Relaxed surfaces of NiCuSb2 (P-3m1)

Miller indices refer to the conventional cell with roughly a = 4.1 Å, c = 5.1 Å. A slab's termination, or an adsorbate's site, needn't be the most stable one. Unless it was free, the lattice is the bulk crystal's, which may come from another functional.

A (10-10) slab (3 Cu, 3 Ni and 6 Sb atoms), relaxed in r2SCAN:
12
Lattice="4.0638 0 0 0 5.1087 0 0 0 23.665" pbc="T T F"
Sb 0 3.866 7.314
Cu 2.032 2.47 8.393
Ni 2.032 4.948 8.475
Sb 0 1.108 9.317
Sb 2.032 3.897 10.787
Ni 0 0 11.832
Cu 0 2.554 11.832
Sb 2.032 1.212 12.878
Sb 0 4.001 14.348
Ni 2.032 0.161 15.19
Cu 2.032 2.638 15.272
Sb 0 1.242 16.351

A (10-10) slab with H added as an adsorbate (6 Cu, 1 H, 6 Ni and 12 Sb atoms), relaxed in r2SCAN with the first 14 atoms held:
25
Lattice="4.0638 5.1087 0 -4.0638 5.1087 0 0 0 23.665" pbc="T T F"
Sb 0 3.866 6.064
Sb 0 8.975 6.064
Cu -2.032 7.579 7.143
Cu 2.032 7.579 7.143
Ni -2.032 4.948 7.225
Ni 2.032 4.948 7.225
Sb 0 1.108 8.067
Sb 0 6.216 8.067
Sb -2.032 3.897 9.537
Sb 2.032 3.897 9.537
Ni 0 0 10.582
Cu 0 2.554 10.582
Ni 0 5.109 10.582
Cu 0 7.663 10.582
Sb -2.032 6.327 11.638
Sb 2.032 6.297 11.655
Sb -0.042 4.002 13.043
Sb 0.042 9.11 13.043
Ni -2.032 5.303 13.949
Cu -2.032 2.594 14.047
Ni 2.032 5.178 14.026
Cu 2.032 2.679 14.147
Sb 0.008 1.236 15.146
H 2.032 4.105 15.131
Sb -0.008 6.345 15.146

A (10-10) slab with H added as an adsorbate (6 Cu, 1 H, 6 Ni and 12 Sb atoms), relaxed in r2SCAN with the first 14 atoms held:
25
Lattice="4.0638 5.1087 0 -4.0638 5.1087 0 0 0 23.665" pbc="T T F"
Sb 0 3.866 6.064
Sb 0 8.975 6.064
Cu -2.032 7.579 7.143
Cu 2.032 7.579 7.143
Ni -2.032 4.948 7.225
Ni 2.032 4.948 7.225
Sb 0 1.108 8.067
Sb 0 6.216 8.067
Sb -2.032 3.897 9.537
Sb 2.032 3.897 9.537
Ni 0 0 10.582
Cu 0 2.554 10.582
Ni 0 5.109 10.582
Cu 0 7.663 10.582
Sb -2.032 6.317 11.636
Sb 2.032 6.317 11.636
Sb 0 9.138 13.015
Sb 0 3.95 13.109
Ni -2.04 5.225 13.927
Ni 2.04 5.225 13.927
Cu -2.04 2.605 14.083
Cu 2.04 2.605 14.083
Sb 0 1.184 15.112
Sb 0 6.305 15.139
H 0 5.482 16.649
